Relaxed structures: R-3m Bi(0001) on Fm-3m HgF2(111)

3 cells of Bi(0001) on 4 of HgF2(111), with [1-100] along [10-1]; the film is strained by +0.0% and +0.0% in the plane and +0.2% along its normal. The learned potential PET-MAD placed the film on the substrate, for up to three pairs of terminations. DFT then relaxed up to 6 Å on each side of the interface, with the rest of the substrate held and the rest of the film rigid, and the same atoms of each slab alone.

The interface (Bi18F56Hg28), relaxed in r2SCAN+rVV10:
102
Lattice="7.8347 0 0 -3.9174 6.7851 0 0 0 46.08" pbc="T T F"
F -0.002 2.269 6.76
F 3.915 2.269 6.76
F -1.961 5.662 6.76
F 1.956 5.662 6.76
Hg -0.002 0.006 7.518
Hg 3.915 0.006 7.518
Hg -1.961 3.399 7.518
Hg 1.956 3.399 7.518
F 1.956 1.136 8.319
F 5.873 1.136 8.319
F -0.003 4.528 8.319
F 3.915 4.528 8.319
F 3.914 0 9.958
F 7.831 0 9.958
F 1.955 3.393 9.958
F 5.872 3.393 9.958
Hg 1.958 1.13 10.728
Hg 5.876 1.13 10.728
Hg 0 4.522 10.728
Hg 3.917 4.522 10.728
F 0 2.262 11.531
F 3.917 2.262 11.531
F -1.959 5.654 11.531
F 1.959 5.654 11.531
F 1.959 1.131 13.131
F 5.876 1.131 13.131
F 0 4.523 13.131
F 3.917 4.523 13.131
Hg 0 2.262 13.93
Hg 3.917 2.262 13.93
Hg -1.959 5.654 13.93
Hg 1.959 5.654 13.93
F 0 0 14.73
F 3.917 0 14.73
F -1.959 3.393 14.73
F 1.959 3.393 14.73
F 0 2.262 16.329
F 3.917 2.262 16.329
F -1.959 5.654 16.329
F 1.959 5.654 16.329
Hg 0 0 17.129
Hg 3.917 0 17.129
Hg -1.959 3.393 17.129
Hg 1.959 3.393 17.129
F 1.959 1.131 17.929
F 5.876 1.131 17.929
F 0 4.523 17.929
F 3.917 4.523 17.929
F 0 0 19.528
F 3.917 0 19.528
F -1.959 3.393 19.528
F 1.959 3.393 19.528
Hg 1.959 1.131 20.327
Hg 5.876 1.131 20.327
Hg 0 4.523 20.327
Hg 3.917 4.523 20.327
F 0 2.262 21.127
F 3.917 2.262 21.127
F -1.959 5.654 21.127
F 1.959 5.654 21.127
F 5.91 1.112 22.733
F -0.006 4.548 22.743
F 3.891 4.498 22.739
F 1.958 1.12 22.829
Hg -0.002 2.248 23.491
Hg 3.922 2.261 23.492
Hg -1.952 5.642 23.493
Hg 1.961 5.647 23.494
F 5.88 3.381 24.283
F 4.055 0.013 24.42
F 1.877 3.495 24.428
F 3.867 6.64 24.433
F -0.084 2.156 25.855
F 3.893 2.377 25.854
F -1.833 5.606 25.854
F 1.955 5.644 26.446
Hg -1.947 3.374 26.62
Hg 3.898 0.076 26.736
Hg 1.894 3.323 26.736
Hg -3.83 6.742 26.745
F 1.966 1.119 27.578
F 5.2 1.572 28.035
F -0.059 3.69 28.042
F 4.66 4.851 28.029
Bi 7.205 1.073 29.506
Bi 3.212 3.356 29.508
Bi -0.656 5.669 29.505
Bi 5.869 3.371 31.051
Bi 1.947 5.635 31.097
Bi 1.954 1.112 31.188
Bi 4.539 1.095 33.556
Bi 0.64 3.346 33.557
Bi 4.56 5.63 33.557
Bi 7.166 1.097 35.169
Bi 3.248 3.359 35.169
Bi -0.669 5.621 35.169
Bi 1.941 1.095 37.718
Bi 5.858 3.357 37.718
Bi 1.941 5.619 37.718
Bi 4.555 1.094 39.319
Bi 0.637 3.355 39.319
Bi 4.555 5.617 39.319

The strained slab of R-3m Bi(0001) alone (Bi18), relaxed in r2SCAN+rVV10:
18
Lattice="7.8347 0 0 -3.9174 6.7851 0 0 0 23.04" pbc="T T F"
Bi 7.157 1.099 6.593
Bi 3.24 3.361 6.593
Bi -0.677 5.623 6.593
Bi 1.933 1.098 8.208
Bi 5.851 3.36 8.207
Bi 1.933 5.621 8.207
Bi 4.548 1.102 10.701
Bi 0.631 3.364 10.701
Bi 4.548 5.625 10.701
Bi 7.159 1.099 12.302
Bi 3.241 3.361 12.302
Bi -0.676 5.623 12.302
Bi 1.934 1.097 14.851
Bi 5.851 3.359 14.851
Bi 1.934 5.621 14.851
Bi 4.548 1.096 16.452
Bi 0.63 3.357 16.452
Bi 4.547 5.619 16.452
